Relaxed crystal structures

Bi2Ga2Te5 (P-3m1), relaxed in r2SCAN+D4:
{"group": "P-3m1", "cell": {"a": 4.257, "c": 19.147}, "sites": [["Te", "1a", 0, 0, 0], ["Bi", "2d", "1/3", "2/3", 0.1101], ["Te", "2d", "2/3", "1/3", 0.2028], ["Te", "2d", "1/3", "2/3", 0.3763], ["Ga", "2c", 0, 0, 0.4368]]}

Bi2B3N3Te4 (P321), relaxed in r2SCAN+D4:
{"group": "P321", "cell": {"a": 4.348, "c": 17.316}, "sites": [["Te", "2c", 0, 0, 0.0795], ["Bi", "2d", "1/3", "2/3", 0.1917], ["Te", "2d", "2/3", "1/3", 0.2939], ["B", "3f", 0.3333, 0, 0.5], ["N", "3f", 0.6667, 0, 0.5]]}

BiGa2Te2 (P-3m1), relaxed in r2SCAN+D4:
{"group": "P-3m1", "cell": {"a": 4.118, "c": 22.113}, "sites": [["Bi", "2d", "1/3", "2/3", 0.0406], ["Te", "2d", "2/3", "1/3", 0.1973], ["Ga", "2d", "1/3", "2/3", 0.2534], ["Ga", "2d", "1/3", "2/3", 0.3634], ["Te", "2d", "2/3", "1/3", 0.4192]]}

BiAl2Te2 (P-3m1), relaxed in r2SCAN+D4:
{"group": "P-3m1", "cell": {"a": 4.128, "c": 22.643}, "sites": [["Bi", "2d", "1/3", "2/3", 0.0393], ["Te", "2d", "2/3", "1/3", 0.1961], ["Al", "2d", "1/3", "2/3", 0.2511], ["Al", "2d", "1/3", "2/3", 0.3641], ["Te", "2d", "2/3", "1/3", 0.4189]]}

BiAlTe (P3m1), relaxed in r2SCAN+D4:
{"group": "P3m1", "cell": {"a": 4.168, "c": 13.844}, "sites": [["Bi", "1b", "1/3", "2/3", 0.065], ["Bi", "1c", "2/3", "1/3", 0.9379], ["Te", "1a", 0, 0, 0.3217], ["Al", "1b", "1/3", "2/3", 0.4101], ["Al", "1b", "1/3", "2/3", 0.5948], ["Te", "1a", 0, 0, 0.6831]]}

BiAl2Te2 (R-3m), relaxed in r2SCAN+D4:
{"group": "R-3m", "cell": {"a": 4.131, "c": 68.126}, "sites": [["Bi", "6c", 0, 0, 0.3203], ["Te", "6c", 0, 0, 0.0657], ["Al", "6c", 0, 0, 0.2494], ["Al", "6c", 0, 0, 0.2118], ["Te", "6c", 0, 0, 0.1397]]}

BiGa4AsTe4 (P3m1), relaxed in r2SCAN+D4:
{"group": "P3m1", "cell": {"a": 4.053, "c": 21.745}, "sites": [["Bi", "1b", "1/3", "2/3", 0.0325], ["As", "1c", "2/3", "1/3", 0.9637], ["Te", "1c", "2/3", "1/3", 0.1921], ["Ga", "1b", "1/3", "2/3", 0.2508], ["Ga", "1b", "1/3", "2/3", 0.3624], ["Te", "1c", "2/3", "1/3", 0.4203], ["Te", "1b", "1/3", "2/3", 0.5855], ["Ga", "1c", "2/3", "1/3", 0.6439], ["Ga", "1c", "2/3", "1/3", 0.7555], ["Te", "1b", "1/3", "2/3", 0.8135]]}

BiAl2Te2 (P-3m1), relaxed in r2SCAN+D4:
{"group": "P-3m1", "cell": {"a": 4.148, "c": 22.298}, "sites": [["Bi", "2d", "1/3", "2/3", 0.0398], ["Te", "2d", "2/3", "1/3", 0.1943], ["Al", "2c", 0, 0, 0.2495], ["Al", "2c", 0, 0, 0.3635], ["Te", "2d", "1/3", "2/3", 0.4184]]}
